Relaxed structures: I4/mcm AgAuF4(112) on I41/amd BaCu2O2(112)

1 cell of AgAuF4(112) on 1 of BaCu2O2(112), with [11-1] along [11-1]; the film is strained by +1.2% and −4.1% in the plane and +2.2% along its normal. The learned potential PET-MAD placed the film on the substrate, for up to three pairs of terminations. DFT then relaxed up to 6 Å on each side of the interface, with the rest of the substrate held and the rest of the film rigid, and the same atoms of each slab alone.

The strained slab of I4/mcm AgAuF4(112) alone (14 Ag, 14 Au and 56 F atoms), relaxed in r2SCAN+rVV10:
84
Lattice="6.4295 0 0 0 8.0507 0 0 0 38.4" pbc="T T F"
F 4.426 5.369 7.451
F 3.55 2.706 8.542
F 3.546 8.027 8.543
F 0.283 5.365 8.911
Au 4.675 1.34 9.319
Au 4.805 5.365 9.309
Ag 1.545 3.383 9.425
Ag 1.544 7.347 9.427
F 2.908 5.366 9.731
F 5.826 2.712 10.096
F 5.822 8.016 10.096
F 2.112 1.34 10.722
F 5.158 5.363 11.252
F 1.4 3.968 11.816
F 1.401 6.761 11.818
F 4.33 1.338 12.303
Ag 5.642 3.38 12.603
Ag 5.642 7.348 12.602
Au 2.419 1.339 12.655
Au 2.457 5.363 12.67
F 0.506 1.34 12.973
F 3.504 3.965 13.526
F 3.506 6.759 13.527
F 6.261 5.364 13.988
F 2.696 1.338 14.593
F 5.476 2.689 15.035
F 5.471 8.044 15.03
F 2.052 5.364 15.604
Au 0.132 1.338 15.923
Ag 3.348 3.324 15.925
Au 0.132 5.364 15.928
Ag 3.348 7.402 15.927
F 4.644 5.364 16.252
F 1.219 2.683 16.819
F 1.222 8.041 16.812
F 4.001 1.338 17.262
F 0.437 5.364 17.867
F 3.212 4.019 18.304
F 3.216 6.715 18.309
F 6.222 1.338 18.878
Au 4.302 1.339 19.202
Ag 1.088 3.377 19.201
Au 4.302 5.364 19.197
Ag 1.088 7.349 19.199
F 2.384 1.339 19.526
F 5.392 4.016 20.087
F 5.389 6.709 20.093
F 1.741 5.364 20.536
F 4.606 1.338 21.141
F 0.957 2.689 21.583
F 0.952 8.044 21.578
F 3.962 5.364 22.152
Au 2.042 1.338 22.471
Ag 5.258 3.324 22.473
Au 2.043 5.364 22.476
Ag 5.258 7.402 22.475
F 0.124 5.364 22.8
F 3.129 2.683 23.367
F 3.132 8.041 23.361
F 5.911 1.338 23.81
F 2.347 5.364 24.415
F 5.122 4.019 24.852
F 5.127 6.715 24.857
F 1.683 1.334 25.439
Au 6.198 1.335 25.747
Ag 2.99 3.388 25.813
Au 6.18 5.363 25.755
Ag 2.992 7.339 25.813
F 4.286 1.341 26.101
F 0.795 3.964 26.616
F 0.797 6.755 26.624
F 3.458 5.367 27.184
F 0.078 1.336 27.676
F 2.801 2.716 28.343
F 2.784 8.019 28.341
F 5.709 5.353 28.7
Ag 0.642 3.374 29.015
Ag 0.63 7.344 29.013
Au 3.932 1.335 29.119
Au 3.814 5.359 29.132
F 1.909 5.367 29.532
F 5.054 2.699 29.894
F 5.043 8.011 29.894
F 4.194 5.356 30.989
